Relaxed structures: amorphous Si oxynitride with 39% N

A learned potential made each cell by melting and quenching, and DFT then relaxed it at 0 K.

A cell of the glass, with its volume free (N24O38Si37), relaxed in r2SCAN+rVV10:
99
Lattice="11.0416 0 0 0 11.0416 0 0 0 11.0416" pbc="T T T"
Si 4.927 2.021 0.207
Si 0.466 1.135 0.265
N 6.619 2.395 0.383
N 2.336 8.088 0.354
N 6.611 9.6 0.603
Si 4.915 9.987 0.643
O 4.725 0.528 0.786
O 4.66 6.725 0.879
O 7.595 4.647 1.004
Si 1.245 9.276 0.977
O 1.295 10.959 1.032
O 4.042 2.965 1.181
O 11.021 2.288 1.276
Si 8.836 5.616 1.297
O 9.166 9.887 1.298
Si 3.484 7.609 1.513
Si 7.263 2.042 1.937
O 10.058 4.748 1.931
N 4.201 9.162 1.919
Si 7.682 9.972 1.933
O 8.263 6.721 2.326
Si 10.258 3.19 2.365
O 8.689 2.624 2.458
N 7.203 0.445 2.578
O 1.199 8.796 2.551
Si 4.393 3.35 2.691
O 5.01 4.816 2.887
N 3.065 6.845 2.97
O 5.75 2.298 3.054
O 7.724 9.034 3.261
O 3.037 3.05 3.466
Si 7.44 7.451 3.532
Si 4.705 8.973 3.502
N 5.714 7.486 3.596
O 0.214 3.108 3.653
Si 4.529 6.193 3.664
Si 6.171 0.731 3.922
Si 1.924 7.94 3.858
N 5.172 10.482 4.305
Si 1.675 3.208 4.387
N 3.283 8.877 4.534
O 8.095 6.798 4.933
N 0.822 7.308 4.879
N 1.838 4.631 5.23
O 6.741 1.449 5.254
O 1.924 1.894 5.339
N 4.427 5.737 5.278
Si 4.063 9.915 5.596
Si 0.893 6.034 5.897
O 4.469 2.19 6.159
Si 3.096 5.205 6.184
Si 3.031 1.519 6.421
Si 6.058 2.403 6.388
O 10.594 5.264 6.378
N 6.501 4.064 6.484
Si 7.912 7 6.526
O 3.214 10.968 6.45
Si 5.438 5.364 6.626
O 5.064 9.167 6.619
O 8.887 3.717 7.037
N 7.975 8.661 6.989
N 6.331 6.758 7.107
N 2.042 6.128 7.244
N 0.065 2.507 7.444
Si 10.439 3.982 7.415
Si 6.254 8.496 7.424
N 4.121 4.737 7.514
O 6.802 2.069 7.833
Si 7.535 3.565 7.835
O 2.53 1.917 7.943
O 10.636 8.635 8.019
O 8.855 6.686 8.161
Si 9.073 8.44 8.282
O 0.636 10.923 8.335
Si 0.799 1.486 8.42
Si 3.039 5.566 8.544
O 2.173 8.854 8.761
O 10.498 4.772 8.892
O 6.183 9.156 8.879
Si 0.684 9.415 8.951
N 7.879 4.264 9.365
Si 9.138 5.441 9.39
N 3.871 6.814 9.414
Si 2.727 2.714 9.48
O 2.465 4.304 9.476
O 4.19 2.121 9.82
N 8.618 9.094 9.791
Si 3.159 8.283 9.903
N 1.352 1.848 10.037
Si 6.984 8.713 10.227
N 5.371 4.626 10.324
O 6.594 7.134 10.316
O 4.227 9.462 10.31
Si 5.172 6.231 10.456
O 10.098 0.525 10.638
N 0.163 9.193 10.604
Si 6.823 4.034 10.741
O 9.294 6.161 10.845
Si 9.712 9.966 10.817

A cell of the glass, with its volume free (N24O38Si37), relaxed in r2SCAN+rVV10:
99
Lattice="10.7366 0 0 0 10.7366 0 0 0 10.7366" pbc="T T T"
O 10.332 0.482 0.058
O 5.151 1.715 0.088
N 3.711 3.923 0.137
Si 0.974 7.483 0.256
Si 6.458 6.846 0.373
Si 3.595 2.173 0.463
Si 9.174 1.379 0.731
N 0.98 9.147 0.843
Si 2.71 5.152 0.865
O 6.327 8.352 0.994
O 6.906 3.444 1.086
Si 10.292 4.035 1.196
N 1.176 4.533 1.437
N 10.166 2.436 1.708
O 6.581 5.904 1.681
N 0.373 6.969 1.793
O 9.035 4.856 1.937
O 4.639 10.162 1.851
O 3.319 1.904 2.047
O 9.168 9.09 2.004
N 8.256 0.993 2.093
Si 7.416 4.6 2.098
Si 10.673 8.504 2.304
Si 5.718 9.03 2.349
N 2.982 5.946 2.46
Si 1.249 5.765 2.623
Si 4.215 0.75 2.705
Si 8.408 10.242 2.876
O 5.52 1.512 3.243
Si 9.42 1.814 3.166
O 5.046 7.794 3.175
O 2.598 8.466 3.431
N 6.838 9.865 3.428
Si 3.605 7.145 3.519
O 6.927 4.234 3.617
N 9.518 0.245 4.018
O 3.661 0.132 4.073
N 9.248 3.227 4.147
N 0.626 5.537 4.132
N 10.58 8.38 4.112
Si 6.319 0.599 4.301
O 1.273 10.605 4.354
Si 2.617 9.739 4.455
Si 7.641 3.352 4.788
Si 10.168 4.519 4.795
Si 10.598 9.965 4.826
O 7.328 1.76 4.855
O 3.52 6.732 5.123
Si 0.043 6.912 5.057
N 9.352 5.927 5.443
O 5.612 0.136 5.687
O 2.877 9.137 5.928
O 10.689 3.749 6.082
O 2.453 3.479 6.332
O 1.159 7.139 6.267
N 7.439 4.065 6.379
Si 2.769 7.548 6.358
O 7.847 9.667 6.383
O 10.672 9.787 6.431
O 5.056 2.927 6.684
Si 8.248 5.601 6.72
O 7.203 6.88 6.804
O 0.758 1.463 7.008
Si 1.025 3.06 6.995
Si 6.58 10.614 6.95
Si 3.662 3.323 7.371
Si 7.461 8.39 7.36
Si 6.48 3.034 7.479
Si 0.171 0.073 7.657
N 7.04 1.381 7.66
N 3.543 7.623 7.905
N 6.065 9.241 7.909
O 9.15 2.861 8.207
N 9.126 5.538 8.229
O 3.92 10.586 8.168
O 9.445 0.263 8.306
O 3.914 4.668 8.259
O 3.089 2.172 8.364
O 0.773 3.815 8.429
O 8.697 8.228 8.392
Si 4.451 9.079 8.39
Si 8.452 1.463 8.615
Si 9.944 4.144 8.79
Si 2.734 0.671 8.891
N 1.299 10.417 8.861
N 6.164 3.554 9.165
Si 9.082 6.921 9.269
Si 4.823 4.577 9.63
Si 3.71 7.156 9.613
O 10.547 7.195 9.886
O 4.185 8.692 9.975
N 5.132 6.221 10.094
N 7.993 1.621 10.241
O 7.875 6.739 10.335
O 9.867 4.159 10.384
Si 6.56 2.522 10.546
N 2.393 6.553 10.524
N 2.507 0.969 10.563
Si 1.079 10.595 10.612

A cell of the glass, with its volume free (N24O38Si37), relaxed in r2SCAN+rVV10:
99
Lattice="10.4805 0 0 0 10.4805 0 0 0 10.4805" pbc="T T T"
Si 0.454 0.826 0.119
O 7.769 1.489 0.069
O 3.138 4.381 0.183
Si 3.264 6.006 0.163
O 4.125 9.941 0.289
Si 4.278 3.26 0.507
N 5.826 4.135 0.534
O 7.038 6.718 0.515
N 7.997 9.26 0.69
O 0.117 2.267 0.781
O 0.338 4.746 1.046
Si 7.642 0.287 1.218
O 0.315 10.096 1.19
Si 0.619 6.297 1.301
O 8.441 4.001 1.452
Si 9.989 3.509 1.632
O 3.699 6.354 1.683
O 9.693 7.065 1.709
O 6.062 0.51 1.771
Si 4.207 9.419 1.807
Si 6.872 4.037 1.939
O 5.355 8.269 1.941
O 4.207 2.571 1.963
Si 6.503 7.131 2.131
N 8.879 0.825 2.437
N 2.774 8.759 2.552
O 1.406 6.412 2.735
Si 10.307 10.348 2.699
Si 5.247 1.617 2.794
N 6.336 5.505 2.778
Si 2.86 7.094 2.843
O 3.958 0.229 2.9
N 6.73 2.67 2.965
O 10.266 3.293 3.228
Si 9.235 7.63 3.184
N 7.549 7.901 3.266
O 1.195 0.371 3.506
O 10.016 8.989 3.513
Si 7.944 1.575 3.617
Si 2.543 9.964 3.777
O 7.068 0.261 4.074
O 3.674 6.969 4.212
O 9.631 6.581 4.344
Si 6.21 5.313 4.503
N 4.938 1.633 4.558
Si 10.3 2.981 4.82
Si 6.758 8.197 4.783
O 7.74 4.784 4.864
N 5.309 9.11 4.936
Si 5.803 0.243 5.095
N 8.824 2.026 5.056
O 1.259 2.336 5.225
O 6.206 6.75 5.222
N 4.83 4.592 5.296
Si 9.067 5.531 5.411
Si 3.977 8.06 5.429
N 2.77 9.35 5.431
Si 4.841 2.925 5.635
N 10.209 4.366 5.819
O 2.31 5.052 5.974
O 7.624 8.74 5.996
O 6.642 0.741 6.41
Si 7.754 1.942 6.383
O 6.575 3.182 6.373
Si 3.785 5.534 6.521
Si 1.922 2.044 6.694
N 3.68 2.323 6.786
O 8.783 6.312 6.79
N 3.922 7.168 6.815
Si 1.042 4.686 6.897
N 1.41 0.505 7.159
Si 2.439 9.578 7.188
O 9.409 9.639 7.157
Si 7.872 9.202 7.524
O 1.325 3.245 7.658
N 8.283 2.44 7.95
Si 7.043 3.631 8.031
O 3.923 4.638 7.953
O 0.819 5.876 7.957
Si 0.206 10.115 8.003
N 1.218 8.679 8.172
O 3.651 10.127 8.208
Si 4.131 3.039 8.286
Si 8.314 6.496 8.288
O 7.416 10.434 8.494
O 5.727 2.999 8.608
N 7.413 7.926 8.563
N 7.22 5.187 8.73
Si 0.75 7.169 8.967
Si 8.362 1.121 9.097
N 9.958 0.551 9.251
N 9.526 7.07 9.462
Si 3.457 0.432 9.654
N 3.85 2.125 9.723
O 4.676 6.334 9.831
O 1.907 0.553 10.03
Si 6.093 5.552 10.059
Si 8.165 8.041 10.156
N 1.681 6.762 10.418
